Relaxed structures from a DFT study of C on Ga's site at the As core of the 90° Shockley partial in GaAs (F-43m)

They can include metastable forms and reference structures, such as a clean host or a free molecule. Learned potentials proposed many of the starting structures, and made any amorphous part.

The defect in the dipole's cell (As288CGa287, charge -1), relaxed in r2SCAN:
576
Lattice="19.6274 -19.6999 0.0151 21.968 19.6999 -0.0305 0 0 16.0337" pbc="T T T"
Ga 22.721 -15.994 0.009
As 15.677 -13.536 0.009
As 22.625 -13.536 0.008
Ga 18 -12.711 0.01
As 10.979 -10.266 0.019
As 17.973 -10.251 0.008
As 24.882 -10.228 0.003
Ga 20.295 -9.433 0.007
As 20.334 -6.974 0.009
As 27.202 -6.978 0.01
Ga 29.497 -6.169 0.032
Ga 8.598 -6.119 0.014
Ga 15.706 -6.143 0.003
Ga 22.654 -6.148 0.007
As 8.504 -3.661 0.014
As 15.833 -3.687 -0.001
As 22.761 -3.69 0.018
Ga 3.804 -2.866 0.006
Ga 18.195 -2.872 0.007
Ga 25.075 -2.852 0.022
As 18.526 -0.427 0.006
As 25.412 -0.409 -0.006
Ga 1.1 0.415 0.015
Ga 20.844 0.42 -0.003
As 35.433 2.819 -0.001
As 21.137 2.868 0.002
As 28.147 2.854 0.004
As 14.357 3 -0.009
Ga 23.469 3.705 0.007
Ga 37.746 3.705 -0.018
Ga 16.639 3.75 0
As 30.599 6.069 0.026
As 16.71 6.186 -0.005
As 23.581 6.161 0
Ga 32.931 6.939 -0.003
Ga 19.004 6.99 -0.008
Ga 25.91 6.977 0.008
As 19.023 9.436 -0.015
As 25.947 9.438 -0.005
Ga 21.319 10.265 -0.018
Ga 28.276 10.253 0.006
As 28.249 12.719 -0.013
Ga 23.579 13.544 -0.026
As 29.53 -3.717 0.054
As 3.443 -0.414 0.074
Ga 7.907 0.4 0.057
Ga 30.566 3.568 0.077
Ga 31.842 -3.003 0.21
Ga 13.885 0.618 0.273
As 32.423 -0.628 0.738
Ga 11.64 0.612 1.304
As 34.721 -0.621 1.749
Ga 12.181 -6.053 1.944
As 12.243 -3.57 1.854
As 10.967 2.935 1.894
Ga 8.703 7.016 1.946
As 19.968 15.979 1.931
As 16.976 -16.82 2.005
Ga 19.281 -15.987 2.012
As 19.169 -13.534 2.012
As 26.045 -13.503 1.99
Ga 14.469 -12.749 2.016
Ga 21.475 -12.714 2.011
As 14.468 -10.265 2.009
As 21.442 -10.259 2.01
As 28.306 -10.253 1.992
Ga 30.614 -9.498 1.998
Ga 9.818 -9.397 2.027
Ga 16.804 -9.435 2.016
Ga 23.744 -9.429 2.012
As 30.603 -7.072 2.007
As 16.845 -6.967 2.022
As 23.771 -6.978 2.015
As 9.831 -6.902 2.014
Ga 19.184 -6.154 2.017
Ga 26.074 -6.166 2.014
As 5.023 -3.672 2.017
As 19.306 -3.694 2.029
As 26.155 -3.711 2.028
Ga 35.097 -3.043 1.966
Ga 21.641 -2.858 2.023
Ga 14.69 -2.811 1.985
As 28.752 -0.463 1.981
As 21.93 -0.408 2.019
Ga 17.497 0.406 2.039
Ga 24.268 0.431 1.989
Ga 39.271 0.426 1.967
As 4.236 2.873 1.997
As 17.715 2.863 2.003
As 24.621 2.876 2.011
Ga 34.147 3.564 2.009
Ga 20.017 3.694 2.01
Ga 26.995 3.681 2.024
Ga 6.49 3.756 1.96
Ga 13.21 3.823 1.968
As 20.129 6.149 1.997
As 27.08 6.147 2.014
As 34.098 6.067 1.995
As 13.268 6.242 1.998
Ga 29.437 6.926 2.038
Ga 15.568 7.003 1.986
Ga 22.436 6.986 2.003
As 15.567 9.445 1.975
As 22.473 9.444 1.99
As 29.466 9.419 2.01
Ga 17.862 10.248 1.98
Ga 24.787 10.272 1.996
As 17.818 12.695 1.96
As 24.762 12.733 1.982
Ga 20.104 13.527 1.966
Ga 27.081 13.565 1.994
Ga 22.257 16.813 1.951
As 21.956 19.272 1.98
Ga 32.891 -6.297 2.064
Ga 28.455 -2.921 2.06
Ga 7.344 -2.792 2.06
As 15.206 -0.4 2.065
Ga 4.646 0.423 2.062
As 31.698 2.766 2.143
As 32.848 -3.873 2.211
As 7.03 -0.338 2.201
Ga 31.008 0.396 2.454
As 11.75 -0.361 3.634
Ga 11.191 -2.751 3.913
As 38.079 -0.434 3.91
Ga 27.64 0.402 3.947
Ga 35.696 0.407 3.875
Ga 9.855 3.804 3.924
As 9.844 6.235 3.942
As 20.436 -16.825 4.014
Ga 22.728 -15.995 4.019
As 15.675 -13.546 4.014
As 22.618 -13.543 4.015
Ga 17.999 -12.72 4.015
Ga 24.91 -12.719 4.01
As 10.983 -10.267 4.027
As 17.974 -10.26 4.015
As 24.867 -10.273 4.012
Ga 27.163 -9.472 4.003
Ga 13.307 -9.39 4.006
Ga 20.294 -9.44 4.016
As 20.332 -6.983 4.019
As 27.162 -7.04 4.014
As 13.328 -6.901 3.985
Ga 29.474 -6.331 4.02
Ga 22.646 -6.152 4.02
Ga 15.687 -6.111 4.026
Ga 8.674 -6.005 4.025
As 29.455 -3.917 4.033
As 36.241 -3.777 3.981
As 22.763 -3.697 4.026
As 15.784 -3.644 4.039
As 8.698 -3.496 4.028
Ga 3.775 -2.88 4.004
Ga 18.17 -2.851 4.036
Ga 25.076 -2.871 4.034
As 3.442 -0.423 4.014
As 25.336 -0.418 4.006
Ga 1.125 0.419 3.99
As 28.141 2.83 4.047
As 14.28 2.87 3.957
As 21.147 2.871 4.016
As 35.413 2.85 3.995
As 7.571 2.999 3.989
Ga 16.576 3.683 3.994
Ga 23.479 3.707 4.016
Ga 37.75 3.694 3.975
As 16.678 6.138 3.986
As 23.592 6.168 4.008
Ga 32.94 6.938 4.011
Ga 12.135 7.021 4.001
Ga 18.977 6.961 3.994
Ga 25.923 6.994 4.013
As 12.129 9.447 4.004
As 19.009 9.412 3.978
As 25.967 9.462 4.001
Ga 14.442 10.187 4.006
Ga 21.305 10.252 3.988
Ga 28.304 10.29 4.009
As 14.428 12.61 4.016
As 21.27 12.707 3.969
As 28.308 12.778 3.994
Ga 16.691 13.475 3.982
Ga 23.57 13.533 3.979
As 23.443 15.987 3.96
Ga 18.851 16.811 3.95
As 18.507 -0.406 4.093
Ga 14.048 0.396 4.05
Ga 20.85 0.42 4.055
Ga 30.565 3.603 4.144
As 30.596 6.091 4.078
Ga 31.668 -3.046 4.221
Ga 8.067 0.609 4.289
As 31.15 -0.644 4.77
Ga 10.305 0.601 5.329
As 28.858 -0.621 5.802
As 34.781 -0.498 5.914
Ga 39.251 0.415 5.923
As 10.936 2.925 5.907
As 16.957 -16.828 6.013
Ga 19.269 -15.998 6.018
As 19.162 -13.541 6.022
As 26.044 -13.501 6.027
Ga 14.507 -12.707 6.02
Ga 21.47 -12.721 6.022
As 21.436 -10.265 6.022
As 28.313 -10.256 6.005
As 14.488 -10.237 6.008
Ga 30.615 -9.477 6.029
Ga 9.818 -9.399 6.031
Ga 16.821 -9.424 6.019
Ga 23.738 -9.438 6.016
As 30.611 -7.05 6.043
As 16.863 -6.964 6.016
As 23.766 -6.989 6.024
As 9.829 -6.906 6.027
Ga 32.917 -6.307 6.032
Ga 19.199 -6.15 6.026
Ga 26.073 -6.197 6.025
Ga 12.176 -6.055 6.009
As 26.144 -3.751 6.043
As 4.992 -3.701 6.005
As 19.336 -3.696 6.029
As 12.228 -3.567 6.007
Ga 28.448 -3.029 6.037
Ga 35.089 -2.966 5.974
Ga 21.681 -2.864 6.045
Ga 7.3 -2.813 6.01
As 21.987 -0.415 6.041
Ga 24.308 0.435 6.033
As 4.231 2.877 6.012
As 17.686 2.87 6.012
As 24.618 2.883 6.027
Ga 13.226 3.716 5.971
Ga 20.004 3.691 6.011
Ga 26.976 3.698 6.023
Ga 34.233 3.676 6.042
Ga 6.496 3.758 6.019
As 34.154 6.143 6.014
As 13.253 6.164 5.989
As 20.116 6.15 6.005
As 27.075 6.16 6.024
Ga 15.558 6.942 5.997
Ga 8.709 7.007 5.965
Ga 22.427 6.981 6.006
As 15.585 9.373 5.996
As 22.463 9.439 5.996
As 29.459 9.437 6.026
Ga 17.873 10.211 5.986
Ga 24.778 10.261 6.001
As 17.856 12.654 5.965
As 24.746 12.72 5.988
Ga 20.124 13.526 5.973
Ga 27.064 13.544 5.99
As 20.012 15.983 5.959
Ga 22.289 16.824 5.971
As 21.977 19.284 5.961
As 32.885 -3.882 6.116
Ga 14.64 -2.782 6.062
As 6.747 -0.402 6.094
Ga 4.467 0.413 6.053
Ga 17.311 0.423 6.083
Ga 29.425 6.955 6.062
As 14.92 -0.331 6.204
As 31.909 2.803 6.161
Ga 32.553 0.416 6.466
As 10.196 -0.387 7.638
Ga 10.811 -2.776 7.913
Ga 27.911 0.418 7.944
Ga 35.923 0.365 7.88
Ga 9.869 3.776 7.928
As 20.431 -16.825 8.024
Ga 22.722 -15.994 8.026
As 15.68 -13.537 8.027
As 22.626 -13.536 8.026
Ga 18.003 -12.71 8.03
Ga 24.908 -12.672 8.019
As 10.981 -10.26 8.039
As 17.977 -10.249 8.029
As 24.886 -10.229 8.021
Ga 13.315 -9.42 8.016
Ga 20.3 -9.429 8.03
Ga 27.191 -9.425 8.009
As 20.344 -6.97 8.034
As 27.219 -6.981 8.026
As 13.357 -6.946 7.992
Ga 8.595 -6.118 8.032
Ga 15.707 -6.14 8.022
Ga 22.667 -6.143 8.038
As 36.247 -3.812 7.951
As 8.499 -3.661 8.031
As 15.834 -3.684 8.018
Ga 3.805 -2.867 8.025
Ga 18.195 -2.866 8.028
As 18.528 -0.421 8.025
As 25.518 -0.416 7.975
As 38.227 -0.444 7.956
Ga 1.104 0.415 8.035
Ga 20.85 0.424 8.019
As 35.442 2.807 8.022
As 7.626 2.881 8
As 21.135 2.874 8.019
As 28.185 2.856 8.007
As 14.354 3.001 8.009
Ga 23.467 3.71 8.023
Ga 37.751 3.702 8.003
Ga 16.636 3.753 8.019
As 9.838 6.21 7.965
As 16.706 6.187 8.016
As 23.577 6.166 8.016
Ga 32.937 6.947 8.02
Ga 12.135 6.988 7.993
Ga 18.999 6.993 8.011
Ga 25.908 6.978 8.025
As 12.135 9.417 8.005
As 19.02 9.438 8.005
As 25.944 9.439 8.012
Ga 14.446 10.168 7.998
Ga 21.315 10.267 8.001
Ga 28.272 10.256 8.026
As 14.447 12.583 7.986
As 21.277 12.721 7.99
As 28.245 12.722 8.006
Ga 16.705 13.451 7.955
Ga 23.579 13.545 7.994
As 23.468 16 7.984
Ga 18.853 16.79 7.967
Ga 29.524 -6.188 8.053
As 22.817 -3.685 8.054
As 29.621 -3.737 8.058
Ga 25.161 -2.863 8.076
As 3.446 -0.415 8.093
Ga 7.905 0.399 8.075
Ga 30.599 3.569 8.133
As 30.608 6.071 8.062
Ga 31.983 -3.156 8.252
Ga 13.88 0.62 8.292
As 32.459 -0.716 8.71
Ga 11.638 0.611 9.323
As 34.737 -0.69 9.736
As 12.24 -3.57 9.87
Ga 35.024 -3.153 9.947
As 10.965 2.934 9.914
As 16.983 -16.82 10.025
Ga 19.286 -15.983 10.03
As 19.175 -13.529 10.03
As 26.05 -13.496 10.008
Ga 14.467 -12.755 10.032
Ga 21.483 -12.706 10.029
As 14.467 -10.269 10.027
As 21.457 -10.25 10.03
As 28.317 -10.239 10.009
Ga 30.62 -9.475 10.021
Ga 9.817 -9.396 10.046
Ga 16.804 -9.435 10.033
Ga 23.762 -9.415 10.032
As 30.666 -7.052 10.019
As 16.847 -6.966 10.039
As 23.807 -6.962 10.038
As 9.829 -6.902 10.032
Ga 32.971 -6.266 9.982
Ga 19.186 -6.15 10.035
Ga 12.179 -6.053 9.961
Ga 26.119 -6.145 10.037
As 5.021 -3.671 10.038
As 19.316 -3.69 10.042
Ga 21.657 -2.855 10.034
Ga 14.684 -2.81 10
As 21.972 -0.406 10.017
As 28.786 -0.449 10.036
Ga 24.331 0.428 9.982
Ga 39.269 0.424 9.981
As 4.238 2.876 10.015
As 17.711 2.869 10.023
As 24.63 2.876 10.017
Ga 34.142 3.547 10.027
Ga 20.014 3.7 10.026
Ga 27.004 3.668 10.035
Ga 6.491 3.761 9.979
Ga 13.208 3.823 9.987
As 27.085 6.138 10.023
As 34.096 6.055 10.012
As 13.268 6.241 10.017
As 20.124 6.155 10.017
Ga 8.706 7.027 9.966
Ga 15.572 6.991 10.023
Ga 22.432 6.989 10.02
As 15.576 9.424 10.028
As 22.469 9.447 10.01
As 29.464 9.421 10.029
Ga 17.865 10.245 10.008
Ga 24.783 10.273 10.014
As 17.823 12.69 9.999
As 24.758 12.734 10.003
Ga 20.106 13.523 9.994
Ga 27.078 13.567 10.013
As 19.996 15.976 9.982
Ga 22.274 16.815 9.987
As 21.957 19.274 9.998
As 26.301 -3.696 10.084
Ga 28.652 -2.899 10.12
Ga 7.342 -2.792 10.079
As 15.205 -0.399 10.08
Ga 4.646 0.426 10.081
Ga 17.494 0.412 10.055
Ga 29.438 6.93 10.061
As 7.03 -0.337 10.22
As 31.716 2.667 10.189
As 32.807 -3.927 10.333
Ga 31.077 0.231 10.471
As 11.75 -0.361 11.652
Ga 35.677 0.398 11.848
Ga 11.19 -2.751 11.931
As 38.067 -0.433 11.919
Ga 9.855 3.808 11.942
As 20.445 -16.816 12.032
Ga 22.738 -15.98 12.037
As 15.675 -13.548 12.031
As 22.636 -13.524 12.032
Ga 17.999 -12.719 12.032
Ga 24.93 -12.686 12.026
As 10.981 -10.275 12.042
As 17.977 -10.259 12.032
As 24.91 -10.228 12.03
Ga 13.303 -9.395 12.022
Ga 20.298 -9.437 12.031
Ga 27.213 -9.396 12.018
As 20.341 -6.979 12.032
As 13.326 -6.904 12
As 27.272 -6.936 12.031
Ga 29.618 -6.193 12.038
Ga 15.683 -6.112 12.04
Ga 22.657 -6.146 12.032
Ga 8.673 -6.005 12.042
As 36.206 -3.772 11.99
As 22.783 -3.692 12.03
As 8.698 -3.496 12.046
Ga 3.777 -2.878 12.03
Ga 18.165 -2.85 12.041
Ga 25.103 -2.864 12.033
As 3.441 -0.421 12.032
As 25.354 -0.414 12.018
Ga 1.124 0.425 12.008
Ga 20.863 0.42 12.05
Ga 27.667 0.391 12.049
As 35.414 2.843 12.005
As 14.281 2.87 11.975
As 21.15 2.872 12.026
As 7.572 3.002 12.007
Ga 16.576 3.685 12.02
Ga 23.483 3.703 12.026
Ga 37.749 3.693 11.99
As 16.678 6.14 12.024
As 9.846 6.24 11.96
As 23.593 6.165 12.019
Ga 32.936 6.927 12.025
Ga 12.136 7.025 12.018
Ga 18.977 6.963 12.019
Ga 25.924 6.988 12.023
As 19.007 9.415 12.009
As 12.131 9.451 12.021
As 25.968 9.458 12.014
Ga 14.435 10.22 12.041
Ga 21.304 10.252 12.012
Ga 28.302 10.294 12.025
As 14.399 12.644 12.024
As 21.267 12.707 11.999
As 28.307 12.78 12.011
Ga 16.668 13.484 12.013
Ga 23.567 13.533 12.003
As 23.447 15.987 11.994
Ga 18.819 16.811 11.973
As 15.78 -3.645 12.05
As 18.516 -0.406 12.098
Ga 14.049 0.396 12.067
As 28.131 2.828 12.062
Ga 30.553 3.57 12.144
As 30.597 6.067 12.087
As 29.763 -3.709 12.203
Ga 8.068 0.612 12.306
C 31.424 -2.797 12.736
As 31.225 -0.939 12.835
Ga 10.306 0.603 13.346
Ga 34.947 -2.914 13.902
As 34.81 -0.456 13.934
Ga 39.238 0.417 13.933
As 10.938 2.927 13.923
As 16.956 -16.825 14.028
Ga 19.27 -15.996 14.034
As 19.165 -13.538 14.038
As 26.046 -13.495 14.044
Ga 14.495 -12.721 14.035
Ga 21.474 -12.716 14.037
As 21.445 -10.259 14.036
As 14.481 -10.248 14.022
As 28.312 -10.245 14.022
Ga 30.614 -9.482 14.042
Ga 9.818 -9.402 14.045
Ga 16.815 -9.43 14.033
Ga 23.748 -9.426 14.028
As 16.857 -6.969 14.029
As 23.785 -6.977 14.033
As 9.829 -6.908 14.043
Ga 19.193 -6.154 14.034
Ga 26.094 -6.169 14.029
Ga 32.832 -6.182 13.985
Ga 12.176 -6.056 14.024
As 4.997 -3.701 14.025
As 19.323 -3.699 14.031
As 32.621 -3.683 14.018
As 12.229 -3.568 14.023
Ga 21.661 -2.864 14.035
Ga 7.304 -2.812 14.028
As 28.845 -0.504 13.964
As 21.973 -0.417 14.046
Ga 24.29 0.434 14.037
As 4.234 2.881 14.029
As 17.692 2.863 14.029
As 24.613 2.881 14.039
Ga 34.198 3.642 14.044
Ga 13.229 3.717 13.988
Ga 20.009 3.686 14.026
Ga 26.97 3.7 14.042
Ga 6.497 3.763 14.035
As 20.121 6.145 14.022
As 34.141 6.117 14.027
As 13.255 6.167 14.006
As 27.073 6.161 14.037
Ga 8.709 7.015 13.979
Ga 15.551 6.967 14.028
Ga 22.433 6.975 14.022
As 15.57 9.41 14.034
As 22.468 9.434 14.014
As 29.459 9.436 14.035
Ga 17.866 10.225 14.013
Ga 24.782 10.257 14.017
As 17.832 12.668 13.999
As 24.75 12.716 14.005
Ga 20.107 13.53 13.997
Ga 27.066 13.544 14.008
As 19.985 15.987 13.98
Ga 22.269 16.827 13.994
As 21.967 19.288 13.975
As 30.593 -7.053 14.075
As 26.146 -3.726 14.054
Ga 28.414 -2.895 14.07
Ga 14.641 -2.783 14.077
As 6.748 -0.401 14.111
Ga 4.468 0.416 14.069
Ga 17.318 0.418 14.094
As 31.875 2.729 14.148
Ga 29.423 6.953 14.064
As 14.925 -0.332 14.218
Ga 32.553 0.339 14.462
As 10.198 -0.387 15.654
As 36.123 -3.781 15.919
Ga 10.815 -2.775 15.93
Ga 35.932 0.386 15.913
Ga 9.871 3.779 15.942
As 20.429 -16.825 16.04
Ga 24.907 -12.672 16.036
Ga 13.313 -9.424 16.031
Ga 27.186 -9.424 16.028
As 13.356 -6.949 16.008
As 38.223 -0.437 15.978
Ga 27.769 0.42 15.977
As 7.629 2.883 16.015
As 9.841 6.215 15.977
Ga 12.14 6.989 16.007
As 12.133 9.421 16.017
Ga 14.411 10.265 16.007
As 14.362 12.726 15.998
As 21.277 12.72 16.002
Ga 16.665 13.483 15.979
As 23.465 15.999 15.995
Ga 18.774 16.794 15.959
